Relaxed crystal structures

Zr3TiB8 (P6/mmm), relaxed in r2SCAN:
{"group": "P6/mmm", "cell": {"a": 3.132, "c": 13.896}, "sites": [["Ti", "1a", 0, 0, 0], ["Zr", "2e", 0, 0, 0.2428], ["Zr", "1b", 0, 0, 0.5], ["B", "4h", "1/3", "2/3", 0.1135], ["B", "4h", "1/3", "2/3", 0.3714]]}

Zr3AlB8 (P6/mmm), relaxed in r2SCAN:
{"group": "P6/mmm", "cell": {"a": 6.245, "c": 3.508}, "sites": [["Al", "1a", 0, 0, 0], ["Zr", "3f", 0.5, 0, 0], ["B", "2d", "1/3", "2/3", 0.5], ["B", "6m", 0.1645, 0.329, 0.5]]}

ScZr3B8 (P6/mmm), relaxed in r2SCAN:
{"group": "P6/mmm", "cell": {"a": 6.323, "c": 3.542}, "sites": [["Sc", "1a", 0, 0, 0], ["Zr", "3f", 0.5, 0, 0], ["B", "2d", "1/3", "2/3", 0.5], ["B", "6m", 0.166, 0.332, 0.5]]}

Zr3VB8 (P6/mmm), relaxed in r2SCAN:
{"group": "P6/mmm", "cell": {"a": 3.124, "c": 13.678}, "sites": [["V", "1a", 0, 0, 0], ["Zr", "2e", 0, 0, 0.2377], ["Zr", "1b", 0, 0, 0.5], ["B", "4h", "1/3", "2/3", 0.1083], ["B", "4h", "1/3", "2/3", 0.3692]]}

Zr3TiB8 (Fmmm), relaxed in r2SCAN:
{"group": "Fmmm", "cell": {"a": 6.269, "b": 10.858, "c": 6.974}, "sites": [["Ti", "4a", 0, 0, 0], ["Zr", "4b", 0, 0, 0.5], ["Zr", "8e", 0.25, 0.25, 0], ["B", "16m", 0, 0.1651, 0.2479], ["B", "16k", 0.25, 0.082, 0.25]]}

ScZr6TiB16 (P6/mmm), relaxed in r2SCAN:
{"group": "P6/mmm", "cell": {"a": 6.295, "c": 7.026}, "sites": [["Ti", "1a", 0, 0, 0], ["Sc", "1b", 0, 0, 0.5], ["Zr", "3f", 0.5, 0, 0], ["Zr", "3g", 0.5, 0, 0.5], ["B", "4h", "1/3", "2/3", 0.2478], ["B", "12o", 0.1646, 0.3292, 0.2473]]}

Sc2Zr9TiB24 (P6/mmm), relaxed in r2SCAN:
{"group": "P6/mmm", "cell": {"a": 6.303, "c": 10.57}, "sites": [["Ti", "1a", 0, 0, 0], ["Sc", "2e", 0, 0, 0.3325], ["Zr", "3f", 0.5, 0, 0], ["Zr", "6i", 0.5, 0, 0.3321], ["B", "4h", "1/3", "2/3", 0.1647], ["B", "12o", 0.1646, 0.3292, 0.1643], ["B", "2d", "1/3", "2/3", 0.5], ["B", "6m", 0.166, 0.332, 0.5]]}

LiZr6TiB16 (P6/mmm), relaxed in r2SCAN:
{"group": "P6/mmm", "cell": {"a": 6.261, "c": 7.042}, "sites": [["Ti", "1a", 0, 0, 0], ["Li", "1b", 0, 0, 0.5], ["Zr", "3f", 0.5, 0, 0], ["Zr", "3g", 0.5, 0, 0.5], ["B", "4h", "1/3", "2/3", 0.2462], ["B", "12o", 0.1645, 0.329, 0.2476]]}

Zr3TiB8 (P6/mmm), relaxed in r2SCAN:
{"group": "P6/mmm", "cell": {"a": 3.132, "c": 27.788}, "sites": [["Ti", "2e", 0, 0, 0.057], ["Zr", "2e", 0, 0, 0.1785], ["Zr", "2e", 0, 0, 0.3071], ["Zr", "2e", 0, 0, 0.4357], ["B", "2c", "1/3", "2/3", 0], ["B", "4h", "1/3", "2/3", 0.1139], ["B", "4h", "1/3", "2/3", 0.2428], ["B", "4h", "1/3", "2/3", 0.3714], ["B", "2d", "1/3", "2/3", 0.5]]}

Zr3TiB8 (Pmmm), relaxed in r2SCAN:
{"group": "Pmmm", "cell": {"a": 3.137, "b": 10.854, "c": 3.484}, "sites": [["Ti", "1a", 0, 0, 0], ["Zr", "2o", 0.5, 0.2454, 0], ["Zr", "1e", 0, 0.5, 0], ["B", "2p", 0.5, 0.0795, 0.5], ["B", "2n", 0, 0.1609, 0.5], ["B", "2n", 0, 0.3309, 0.5], ["B", "2p", 0.5, 0.415, 0.5]]}
